Relaxed point defects in La3SbO7 (Cmcm)

Each is one defect in a periodic cell, named by the atoms that it adds and removes. Nearby atoms may have rearranged, and its site needn't be the most stable one. Unless it was free, the lattice is the bulk crystal's, which may come from another functional.

One interstitial O atom (La6O15Sb2), relaxed in r2SCAN with the lattice free:
23
Lattice="5.5945 3.8854 -0.0081 -5.6241 3.9279 0.0238 -0.0226 0.016 7.7664" pbc="T T T"
La -0.07 0.292 0.041
O 1.433 5.224 0.263
O -1.409 5.273 0.28
La 2.604 2.289 1.947
O -0.02 3.251 1.915
O -4.193 4.147 1.884
O 4.109 4.121 1.885
La -2.67 2.336 1.958
O 1.475 5.119 3.558
O -1.361 5.283 3.587
La -0.041 0.242 3.828
Sb -0.001 3.858 3.852
O -1.295 2.347 4.072
O 1.384 2.428 4.135
O -3.432 3.707 4.766
O 4.091 3.783 5.8
O -0.02 4.453 5.808
La 2.506 5.483 5.798
La -2.494 5.613 5.85
O -4.27 3.81 5.959
O -1.428 2.487 7.491
O 1.345 2.459 7.505
Sb -0.025 3.909 7.772
